Relaxed structures from a DFT study of an O vacancy near the interface of amorphous HfO2 on amorphous InGa3Zn2O8

They can include metastable forms and reference structures, such as a clean host or a free molecule. Learned potentials proposed many of the starting structures, and made any amorphous part.

A periodic cell (Ga30Hf40In10O159Zn20, charge +1, net moment 1 μB), relaxed in r2SCAN:
259
Lattice="11 0 0 0 11 0 0 0 25.96" pbc="T T T"
O 6.303 8.49 0.189
O 1.063 1.251 0.26
O 4.303 0.004 0.47
Ga 1.774 9.226 0.615
Ga 0.782 4.495 0.653
O 4.518 5.776 0.742
Zn 4.51 1.97 0.896
O 0.423 8.017 0.886
O 3.472 8.472 0.891
O 10.272 5.717 1.03
In 9.327 2.548 1.116
O 7.989 10.358 1.233
Zn 6.979 0.969 1.418
O 7.181 5.788 1.723
O 1.88 5.564 1.773
Zn 7.024 7.813 1.886
In 9.898 9.825 1.857
Ga 4.522 9.776 1.994
O 1.115 10.3 1.952
Ga 1.159 1.308 2.108
O 6.114 2.641 2.078
Zn 5.657 4.58 2.077
O 3.066 1.984 2.2
O 0.657 3.287 2.251
Ga 0.558 6.787 2.336
O 8.935 7.822 2.325
O 10.158 0.997 2.352
In 3.494 6.761 2.504
Ga 8.89 5.649 2.598
O 5.777 0.035 2.816
O 8.895 3.766 2.754
Zn 2.713 3.765 2.859
O 5.235 8.05 2.864
O 1.766 7.913 3.143
O 4.262 4.899 3.43
O 3.45 10.129 3.465
Zn 7.439 2.826 3.62
O 10.587 5.89 3.631
Zn 3.975 0.997 3.681
Ga 1.621 9.712 3.745
Ga 0.177 4.147 3.892
O 10.227 9.689 4
O 1.27 0.753 4.087
O 8.135 6.121 4.306
Ga 6.744 10.685 4.329
In 10.152 0.822 4.512
In 9.027 8.01 4.514
O 1.9 4.287 4.626
Ga 5.436 7.914 4.728
O 7.072 8.931 4.654
O 8.033 1.024 4.765
O 3.452 6.91 4.892
O 10.351 2.966 5.023
O 6.576 3.591 5.102
O 3.703 2.015 5.236
Ga 3.476 5.08 5.221
Ga 7.196 5.217 5.559
O 1.626 9.333 5.588
O 5.869 6.458 5.731
O 5.888 0.281 5.856
In 1.929 1.318 6.038
Ga 2.754 8.041 6.144
Zn 5.061 2.92 6.189
O 4.57 8.723 6.326
O 10.847 0.366 6.55
O 9.739 7.938 6.462
Ga 7.469 1.126 6.672
Zn 0.022 9.351 6.684
Ga 10.468 3.435 6.797
O 4.081 4.536 6.878
Ga 4.77 10.432 7.036
O 1.069 2.695 7.344
O 7.944 5.205 7.267
O 10.545 5.184 7.271
O 3.064 0.057 7.376
Zn 5.646 7.262 7.428
O 6.335 2.31 7.541
O 9.093 2.343 7.514
Ga 9.124 6.639 7.613
O 2.042 7.443 7.719
O 8.338 10.779 7.692
Ga 9.927 0.67 8.182
O 7.411 7.67 8.203
Zn 0.932 5.895 8.289
O 5.818 10.441 8.523
O 0.422 9.847 8.646
In 7.691 3.612 8.66
Ga 4.209 4.672 8.81
Ga 7.455 9.452 8.8
O 4.55 6.67 8.897
Ga 2.229 10.366 8.883
Zn 1.782 2.678 9.049
Zn 5.501 1.495 9.145
O 3.791 2.861 9.148
O 10.212 6.926 9.201
Ga 2.857 7.407 9.454
O 6.019 4.633 9.591
O 2.376 5.471 9.602
O 3.482 9.195 9.561
O 1.976 0.79 9.979
O 9.923 1.037 10.017
Ga 10.725 8.724 9.994
O 7.186 2.059 10.069
O 8.941 9.379 10.084
In 6.339 6.659 10.177
O 8.862 4.178 10.432
O 6.419 8.858 10.443
O 1.348 7.862 10.589
Ga 9.564 5.887 10.663
Ga 4.857 9.875 10.702
O 4.878 0.691 10.764
O 1.13 3.16 10.776
Ga 8.315 0.936 10.988
Zn 0.502 0.476 11.137
In 3.372 2.003 11.189
O 8.165 6.895 11.158
Ga 1.854 4.822 11.426
Zn 7.23 3.479 11.551
Ga 7.947 8.833 11.647
O 3.56 4.039 11.672
O 10.975 5.348 11.684
O 0.079 9.626 11.826
O 5.114 6.69 11.871
In 10.277 3.147 12.004
O 7.681 10.697 12.187
O 4.505 9.36 12.407
O 8.375 2.101 12.481
Ga 4.763 5.066 12.515
Ga 1.145 8.066 12.479
O 0.032 1.306 12.841
O 2.107 6.349 12.805
O 2.875 0.979 12.933
O 6.232 4.092 13
Zn 5.704 8.062 13.204
O 1.31 3.78 13.327
O 7.6 8.274 13.346
O 10.595 7.448 13.405
Zn 10.373 10.412 13.447
Zn 3.45 10.232 13.645
O 9.71 4.199 13.791
Hf 0.227 5.551 13.857
Hf 7.419 0.803 14.067
Hf 1.628 2.013 14.071
O 2.116 8.629 14.053
O 4.273 5.242 14.351
Zn 8.936 7.535 14.509
O 5.749 2.008 14.714
Hf 3.172 6.925 14.691
O 8.903 10.665 14.711
O 4.917 7.935 14.975
Hf 5.659 3.99 15.065
O 0.461 10.672 15.066
O 8.506 2.13 15.309
O 1.642 5.686 15.345
O 6.116 10.597 15.282
O 3.11 2.516 15.482
O 3.267 10.602 15.537
O 7.252 5.042 15.614
O 10.043 5.958 15.603
O 0.51 2.076 15.761
Hf 9.076 4.11 15.767
Hf 9.951 0.817 16.082
Hf 4.608 0.97 16.102
O 7.95 7.909 16.125
Hf 1.558 9.423 16.151
Hf 6.152 8.835 16.432
O 2.71 7.649 16.602
O 10.991 8.081 16.723
O 10.934 4.068 16.991
Hf 1.837 2.96 17.14
O 5.379 3.909 17.077
Hf 0.663 6.174 17.062
O 10.057 10.35 17.492
O 5.914 1.153 17.635
O 5.475 7.128 17.558
O 8.424 4.23 17.704
Hf 9.116 8.456 17.733
Hf 6.812 5.55 17.833
O 3.465 1.822 17.879
O 9.511 1.793 17.865
O 7.459 9.644 17.94
O 2.116 10.062 17.907
O 2.155 4.795 17.998
O 4.919 9.652 17.956
Hf 3.677 8.019 18.438
O 1.017 1.78 18.576
O 8.216 6.798 18.666
Hf 5.229 2.776 18.826
Hf 10.055 3.603 18.851
O 10.738 5.717 18.886
O 1.652 7.466 18.993
Hf 10.022 0.374 19.238
Hf 6.365 10.879 19.231
Hf 2.617 0.468 19.304
O 6.12 4.652 19.498
O 10.122 8.389 19.536
O 3.829 6.376 19.671
O 6.874 2.016 19.803
Hf 1.755 5.571 19.914
O 4.563 0.891 20.011
O 3.228 9.362 20.115
O 8.332 10.748 20.138
O 8.852 4.496 20.233
O 0.725 10.749 20.166
O 0.698 3.857 20.316
O 9.781 2.049 20.447
O 4.113 3.418 20.439
Hf 9.449 6.477 20.419
Hf 0.961 8.73 20.509
O 6.108 9.73 20.988
O 2.286 1.556 21.137
Hf 7.566 3.287 21.187
Hf 4.68 5.284 21.214
O 0.389 6.752 21.257
O 8.018 7.658 21.301
Hf 0.47 2.244 21.505
O 2.619 5.558 21.757
Hf 8.097 9.587 21.812
Hf 4.343 9.023 21.877
O 10.258 9.408 21.916
Hf 4.091 1.981 22.001
O 6.569 4.851 22.049
O 5.253 7.154 22.029
O 2.24 8.422 22.198
O 9.085 5.68 22.444
O 6.109 2.11 22.458
O 4.174 10.941 22.597
O 8.535 2.882 22.937
O 4.16 3.961 22.945
Hf 7.223 6.631 22.921
O 0.311 3.469 23.065
Hf 1.562 6.707 23.09
O 0.407 0.887 23.237
O 7.17 8.639 23.529
O 8.692 10.68 23.51
Hf 10.68 10.056 23.724
Hf 9.631 4.387 23.897
O 0.251 8.088 23.948
O 3.081 1.7 23.984
O 4.33 8.96 24.058
Hf 6.886 2.399 24.263
O 3.101 6.449 24.421
O 0.232 5.697 24.465
O 5.808 5.981 24.494
Hf 1.204 2.248 24.62
Hf 3.535 10.777 24.55
O 8.476 6.419 24.742
Hf 3.993 4.572 24.807
O 1.738 10.01 24.9
O 6.762 0.678 25.196
O 8.048 3.78 25.243
Hf 7.626 9.836 25.168
O 5.279 3.076 25.385
Hf 10.203 7.195 25.411
Hf 4.697 7.487 25.36
O 2.248 3.863 25.524
O 9.592 9.278 25.471
O 10.599 3.358 25.59
Zn 7.165 5.41 25.828

A periodic cell (Ga30Hf40In10O159Zn20, charge +1, net moment 1 μB), relaxed in r2SCAN:
259
Lattice="11 0 0 0 11 0 0 0 25.96" pbc="T T T"
Ga 0.786 4.848 0.243
O 6.274 8.607 0.23
O 0.502 1.258 0.367
O 4.243 0.022 0.587
O 4.414 5.859 0.645
Ga 1.836 9.307 0.575
Zn 4.628 1.931 0.846
O 0.415 8.114 0.928
O 3.496 8.493 0.896
In 9.675 2.342 1.107
O 10.173 5.842 1.053
O 1.783 5.483 1.714
Zn 7.235 1.044 1.785
O 7.086 5.636 1.813
Zn 6.932 7.669 1.871
In 9.962 9.751 1.86
O 3.043 2.076 2.042
Ga 4.653 9.754 1.952
O 1.186 10.366 1.98
Ga 1.359 1.293 2.114
O 8.803 7.991 2.253
O 5.81 2.194 2.447
O 0.433 2.977 2.39
Ga 0.58 6.799 2.361
O 9.253 0.685 2.466
Ga 8.876 5.453 2.521
In 3.565 6.647 2.475
O 6.396 10.428 2.502
O 8.683 3.561 2.554
Zn 2.619 3.835 2.668
Zn 6.033 4.143 2.838
O 5.217 7.955 2.926
O 1.888 7.899 3.085
O 4.243 4.771 3.397
O 3.652 10.344 3.415
Zn 4.239 1.276 3.539
O 10.585 5.792 3.575
Ga 1.843 9.718 3.724
Ga 0.158 4.043 3.901
O 10.366 9.528 3.984
O 1.243 0.743 4.067
O 8.177 6.064 4.223
Zn 8.224 2.705 4.255
Ga 6.835 10.551 4.272
In 9.067 7.937 4.488
In 10.176 0.561 4.6
O 1.86 4.093 4.553
Ga 5.524 7.854 4.745
O 6.643 3.663 4.818
O 3.333 6.666 4.908
O 7.137 8.845 4.859
O 8.081 0.806 5.038
O 10.102 3.001 5.043
O 3.763 2.189 5.134
Ga 3.439 4.847 5.197
O 1.742 9.278 5.547
O 5.692 0.212 5.582
Ga 7.268 5.226 5.551
O 5.882 6.375 5.725
In 2.03 1.399 5.956
Zn 5.234 2.893 6.103
Ga 2.725 7.856 6.107
O 4.54 8.579 6.281
O 9.793 7.925 6.448
O 10.977 0.366 6.592
Zn 0.129 9.31 6.694
Ga 7.19 0.618 6.842
Ga 10.539 3.464 6.828
O 4.175 4.442 6.854
Ga 4.673 10.325 6.856
O 1.227 2.829 7.232
O 8.048 5.12 7.213
O 10.644 5.241 7.181
O 3.083 0.089 7.335
O 6.456 2.219 7.436
Zn 5.679 7.21 7.417
Ga 9.214 6.595 7.589
O 2.031 7.433 7.742
O 9.356 2.418 7.76
O 8.514 10.652 7.754
O 6.045 10.487 8.095
Ga 10.003 0.686 8.219
O 7.459 7.57 8.207
Zn 0.965 5.859 8.338
In 7.775 3.531 8.644
O 0.472 9.801 8.658
Ga 4.25 4.633 8.767
Ga 7.566 9.347 8.8
Ga 2.268 10.359 8.849
O 4.574 6.626 8.88
Zn 1.777 2.654 9.005
Zn 5.46 1.566 9.076
O 3.813 2.835 9.148
O 10.251 6.873 9.225
Ga 2.893 7.389 9.447
O 6.073 4.583 9.52
O 3.564 9.184 9.479
O 2.41 5.448 9.616
O 1.97 0.779 9.942
Ga 10.786 8.688 10.014
O 9.916 0.959 10.088
O 7.16 2.016 10.051
O 8.993 9.279 10.138
In 6.365 6.607 10.151
O 6.431 8.889 10.356
O 8.87 4.152 10.473
O 4.834 0.616 10.606
O 1.421 7.864 10.613
O 1.134 3.134 10.742
Ga 9.566 5.869 10.689
Ga 4.845 9.819 10.746
Ga 8.288 0.906 11.004
Zn 0.522 0.448 11.143
In 3.373 1.965 11.174
O 8.147 6.858 11.179
Ga 1.862 4.779 11.421
Zn 7.215 3.467 11.525
O 3.571 4.004 11.678
O 10.998 5.332 11.692
Ga 7.948 8.803 11.664
O 5.121 6.691 11.836
O 0.133 9.611 11.865
In 10.265 3.126 11.996
O 7.645 10.664 12.198
O 4.526 9.339 12.444
O 8.333 2.083 12.491
Ga 4.745 5.074 12.508
Ga 1.168 8.05 12.507
O 0.022 1.302 12.834
O 2.131 6.34 12.843
O 2.879 0.958 12.927
O 6.238 4.119 12.97
Zn 5.716 8.009 13.229
O 1.327 3.751 13.314
O 10.607 7.422 13.409
O 7.607 8.244 13.364
Zn 10.394 10.413 13.463
Zn 3.461 10.221 13.675
O 9.732 4.181 13.808
Hf 0.251 5.529 13.864
Hf 7.412 0.806 14.079
Hf 1.605 1.98 14.08
O 2.119 8.633 14.089
O 4.299 5.261 14.354
Zn 8.936 7.492 14.539
O 5.734 2.028 14.703
Hf 3.169 6.924 14.728
O 8.927 10.69 14.716
Hf 5.716 4.019 15.038
O 4.912 7.946 14.991
O 0.511 10.768 15.071
O 8.473 2.146 15.328
O 6.114 10.622 15.294
O 1.649 5.667 15.381
O 3.062 2.491 15.496
O 7.298 5.075 15.588
O 10.052 5.973 15.603
O 3.291 10.603 15.561
O 0.442 2.18 15.749
Hf 9.102 4.113 15.79
Hf 9.945 0.862 16.093
Hf 4.594 1.017 16.112
O 7.936 7.928 16.152
Hf 1.555 9.465 16.171
Hf 6.143 8.872 16.45
O 2.681 7.672 16.63
O 10.973 8.122 16.729
O 5.392 3.942 17.038
O 10.925 4.126 17.044
Hf 1.814 3.015 17.146
Hf 0.655 6.215 17.08
O 10.075 10.402 17.506
O 5.909 1.21 17.638
O 5.448 7.179 17.57
O 8.413 4.282 17.717
Hf 6.808 5.617 17.821
Hf 9.107 8.509 17.751
O 3.457 1.893 17.898
O 9.499 1.85 17.878
O 7.458 9.704 17.936
O 2.122 10.121 17.915
O 2.142 4.841 18.04
O 4.919 9.698 17.986
Hf 3.654 8.075 18.456
O 1.006 1.828 18.577
O 8.205 6.855 18.685
Hf 5.228 2.853 18.821
Hf 10.021 3.661 18.889
O 10.717 5.78 18.911
O 1.618 7.53 19.018
Hf 6.349 10.94 19.229
Hf 10.025 0.441 19.251
Hf 2.609 0.536 19.326
O 6.045 4.761 19.449
O 10.086 8.464 19.577
O 3.794 6.456 19.706
O 6.865 2.095 19.819
Hf 1.732 5.642 19.945
O 4.562 0.953 20.01
O 3.192 9.408 20.128
O 8.32 10.815 20.135
O 0.722 10.807 20.181
O 8.809 4.54 20.266
O 0.663 3.935 20.366
Hf 9.424 6.51 20.441
O 9.79 2.103 20.478
O 4.122 3.469 20.453
Hf 0.93 8.795 20.534
O 6.1 9.768 20.983
O 2.278 1.65 21.154
Hf 4.676 5.341 21.221
Hf 7.574 3.273 21.276
O 0.348 6.822 21.296
O 8.016 7.69 21.336
Hf 0.475 2.334 21.559
O 2.586 5.64 21.791
Hf 8.08 9.63 21.782
Hf 4.317 9.065 21.865
Hf 4.124 2.043 22.007
O 6.587 4.907 22.009
O 5.259 7.194 22.04
O 10.239 9.509 21.978
O 2.184 8.487 22.231
O 6.146 2.181 22.509
O 9.093 5.711 22.495
O 4.105 10.988 22.499
O 4.171 4.017 22.944
O 8.606 2.843 22.983
Hf 7.207 6.643 22.95
Hf 1.534 6.804 23.116
O 0.371 3.502 23.182
O 0.36 0.945 23.267
O 7.17 8.688 23.527
O 8.602 10.781 23.489
Hf 10.595 10.164 23.792
O 3.07 1.739 24.045
Hf 9.56 4.406 23.953
O 4.286 8.961 24.005
O 0.14 8.202 24.067
Hf 7.012 2.185 24.378
O 3.068 6.462 24.399
O 5.795 6.005 24.496
Hf 3.796 10.87 24.529
O 5.965 0.329 24.571
O 0.228 5.824 24.623
Hf 1.176 2.207 24.686
Hf 4.048 4.56 24.831
O 8.404 6.422 24.796
O 1.831 10.222 24.95
Hf 7.378 9.995 25.032
O 8.009 3.8 25.202
Hf 4.651 7.504 25.346
O 5.389 3.07 25.407
O 2.256 3.854 25.49
Hf 10.024 7.35 25.51
O 10.607 3.493 25.592
O 9.378 9.438 25.649
O 8.012 1.091 25.948
Zn 7.024 5.293 25.9

A periodic cell (Ga30Hf40In10O159Zn20, charge +2), relaxed in r2SCAN:
259
Lattice="11 0 0 0 11 0 0 0 25.96" pbc="T T T"
O 1.504 1.174 0.25
Ga 0.918 4.868 0.235
O 4.347 0.073 0.334
O 5.828 8.826 0.307
Ga 1.612 9.155 0.548
O 0.558 7.674 0.627
O 4.45 5.762 0.713
O 10.09 5.514 0.776
O 3.313 8.445 0.823
Zn 4.735 1.912 0.933
In 9.6 2.894 1.307
O 7.804 9.725 1.471
Zn 7.269 0.735 1.602
Zn 7.031 7.879 1.705
O 1.76 5.46 1.781
O 7.21 5.901 1.782
Ga 4.638 9.719 1.754
In 9.803 9.821 1.888
O 0.885 10.261 1.862
O 6.224 2.664 2.001
Zn 5.714 4.624 2.046
O 9.22 1.001 2.148
Ga 1.518 1.291 2.087
O 3.252 2.081 2.229
Ga 0.34 6.819 2.348
O 0.526 2.919 2.354
In 3.382 6.794 2.468
O 9.512 7.632 2.509
Zn 2.776 3.875 2.704
O 5.809 0.041 2.827
Ga 8.85 5.635 2.772
O 5.149 8.029 2.837
O 8.711 3.788 2.876
O 1.633 7.921 3.061
O 3.375 10.22 3.095
O 4.301 4.984 3.371
O 10.631 5.616 3.572
Ga 1.646 9.718 3.633
Zn 4.106 0.947 3.663
Zn 7.286 2.756 3.658
Ga 0.336 3.99 3.915
O 1.192 0.695 3.955
O 10.003 9.845 4.026
In 10.06 0.896 4.425
O 8.155 6.164 4.442
Ga 6.753 10.641 4.355
O 2.049 4.145 4.565
In 9.018 8.068 4.579
O 7.042 8.874 4.629
Ga 5.402 7.874 4.664
O 7.966 1.05 4.815
O 3.323 6.897 4.842
O 10.386 2.907 5.048
O 6.45 3.602 5.117
Ga 3.556 5.088 5.178
O 3.706 1.796 5.282
O 1.629 9.364 5.487
Ga 7.129 5.199 5.584
O 5.745 6.403 5.692
O 5.889 0.203 5.883
In 1.866 1.227 5.998
Ga 2.709 8.043 6.116
Zn 4.971 2.855 6.219
O 4.529 8.705 6.271
O 10.825 0.365 6.505
O 9.787 7.933 6.484
Zn 0.038 9.381 6.648
Ga 7.434 1.094 6.699
Ga 10.464 3.396 6.82
O 4.038 4.498 6.866
Ga 4.726 10.401 7.04
O 1.076 2.653 7.325
O 7.908 5.202 7.276
O 10.531 5.156 7.262
Zn 5.621 7.275 7.385
O 3.011 10.992 7.376
O 6.305 2.29 7.546
O 9.08 2.325 7.529
Ga 9.122 6.615 7.593
O 2.005 7.473 7.706
O 8.328 10.758 7.7
Ga 9.928 0.643 8.173
O 7.386 7.67 8.166
Zn 0.917 5.896 8.268
O 5.779 10.417 8.531
O 0.389 9.861 8.637
In 7.676 3.594 8.653
Ga 4.204 4.664 8.791
Ga 7.438 9.441 8.794
O 4.538 6.66 8.861
Ga 2.204 10.345 8.903
Zn 1.783 2.657 9.029
Zn 5.478 1.49 9.156
O 3.784 2.857 9.152
O 10.197 6.907 9.188
Ga 2.843 7.397 9.439
O 6.01 4.623 9.595
O 2.361 5.478 9.591
O 3.464 9.175 9.57
O 1.968 0.778 9.988
O 9.908 1.027 10.01
Ga 10.707 8.709 9.973
O 7.173 2.05 10.072
In 6.328 6.659 10.149
O 8.935 9.359 10.078
O 8.861 4.168 10.425
O 6.419 8.857 10.441
O 1.32 7.861 10.581
Ga 9.552 5.881 10.655
Ga 4.85 9.873 10.681
O 4.862 0.69 10.777
O 1.122 3.158 10.755
Ga 8.312 0.944 10.996
Zn 0.476 0.469 11.122
O 8.149 6.885 11.148
In 3.347 1.999 11.197
Ga 1.841 4.812 11.406
Zn 7.212 3.487 11.517
Ga 7.947 8.831 11.639
O 3.548 4.037 11.677
O 10.96 5.34 11.691
O 5.089 6.696 11.84
O 0.072 9.628 11.849
In 10.26 3.165 12.005
O 7.715 10.698 12.206
O 4.491 9.355 12.388
O 8.35 2.122 12.493
Ga 4.749 5.076 12.497
Ga 1.132 8.074 12.475
O 10.996 1.319 12.816
O 2.106 6.358 12.808
O 2.852 0.981 12.946
O 6.262 4.153 12.974
Zn 5.69 8.059 13.17
O 1.298 3.763 13.313
O 7.581 8.274 13.333
O 10.593 7.431 13.409
Zn 10.388 10.445 13.46
Zn 3.469 10.252 13.627
O 9.714 4.202 13.845
Hf 0.242 5.539 13.86
Hf 7.439 0.825 14.073
Hf 1.572 1.986 14.077
O 2.105 8.645 14.062
O 4.31 5.254 14.355
Zn 8.927 7.518 14.458
O 5.748 2.046 14.696
Hf 3.179 6.93 14.676
O 8.946 10.707 14.742
Hf 5.756 4.034 15.012
O 4.916 7.957 14.958
O 0.548 10.826 15.06
O 1.672 5.662 15.342
O 6.133 10.636 15.266
O 8.478 2.166 15.356
O 3.045 2.456 15.502
O 3.344 10.584 15.538
O 7.333 5.077 15.637
O 10.093 5.968 15.639
O 0.413 2.231 15.743
Hf 9.151 4.116 15.835
Hf 9.96 0.893 16.106
Hf 4.618 1.019 16.095
O 7.944 7.945 16.069
Hf 1.599 9.482 16.113
Hf 6.149 8.877 16.39
O 2.694 7.651 16.592
O 0.02 8.148 16.653
O 5.431 3.947 17.035
Hf 0.722 6.239 17.035
Hf 1.836 3.002 17.147
O 10.951 4.101 17.093
O 5.466 7.174 17.534
O 10.126 10.418 17.494
O 5.959 1.191 17.628
Hf 9.145 8.559 17.602
O 8.444 4.31 17.807
Hf 6.786 5.602 17.767
O 9.516 1.841 17.924
O 3.519 1.881 17.895
O 7.504 9.734 17.856
O 2.196 10.05 17.897
O 2.194 4.844 17.994
O 4.96 9.682 17.971
Hf 3.664 8.076 18.423
O 1.067 1.769 18.548
O 8.21 6.916 18.592
Hf 5.295 2.819 18.794
Hf 10.046 3.651 18.925
O 10.765 5.761 18.851
O 1.635 7.518 18.986
Hf 6.383 10.878 19.208
Hf 10.018 0.392 19.273
Hf 2.672 0.494 19.284
O 6.086 4.76 19.443
O 10.114 8.494 19.455
O 3.815 6.436 19.668
O 6.923 2.108 19.837
Hf 1.753 5.615 19.894
O 4.642 0.882 20.013
O 3.227 9.398 20.13
O 0.768 10.812 20.148
Hf 9.461 6.627 20.18
O 8.316 10.763 20.163
O 0.743 3.857 20.279
O 4.181 3.398 20.421
O 9.803 2.079 20.506
O 8.968 4.628 20.502
Hf 0.965 8.796 20.512
O 6.144 9.619 20.921
O 2.385 1.556 21.137
Hf 4.699 5.266 21.135
O 0.334 6.77 21.232
Hf 7.639 3.262 21.288
Hf 0.569 2.241 21.491
O 8.233 7.531 21.53
O 2.609 5.561 21.726
Hf 8.122 9.549 21.821
O 10.28 9.514 21.825
Hf 4.36 9.041 21.863
Hf 4.224 1.965 21.992
O 6.651 4.896 21.997
O 5.202 7.118 22.036
O 2.196 8.455 22.189
O 6.247 2.088 22.578
O 4.288 10.925 22.607
O 4.266 3.984 22.884
Hf 1.56 6.724 23.044
Hf 7.017 6.676 22.962
O 8.614 2.912 23.057
O 0.43 3.462 23.053
O 0.45 0.898 23.249
O 6.98 8.677 23.504
O 8.674 10.526 23.534
Hf 10.715 10.045 23.71
O 0.026 8.001 23.791
O 3.188 1.696 23.89
O 8.769 5.895 23.895
O 4.193 8.908 24
Hf 9.791 4.175 24.099
O 3.119 6.396 24.345
Hf 7.039 2.297 24.443
O 0.372 5.646 24.512
Hf 3.483 10.74 24.526
Hf 1.373 2.2 24.616
O 5.9 6.01 24.608
Hf 4.13 4.551 24.767
O 1.661 9.922 24.818
O 5.385 3.025 25.324
Hf 10.039 7.197 25.344
Hf 7.685 9.584 25.253
O 2.368 3.878 25.437
Hf 4.568 7.489 25.378
O 7.204 0.655 25.523
O 8.208 3.644 25.515
O 10.803 3.212 25.604
O 9.794 9.492 25.573
O 8.095 7.552 25.744
Zn 7.483 5.549 25.833
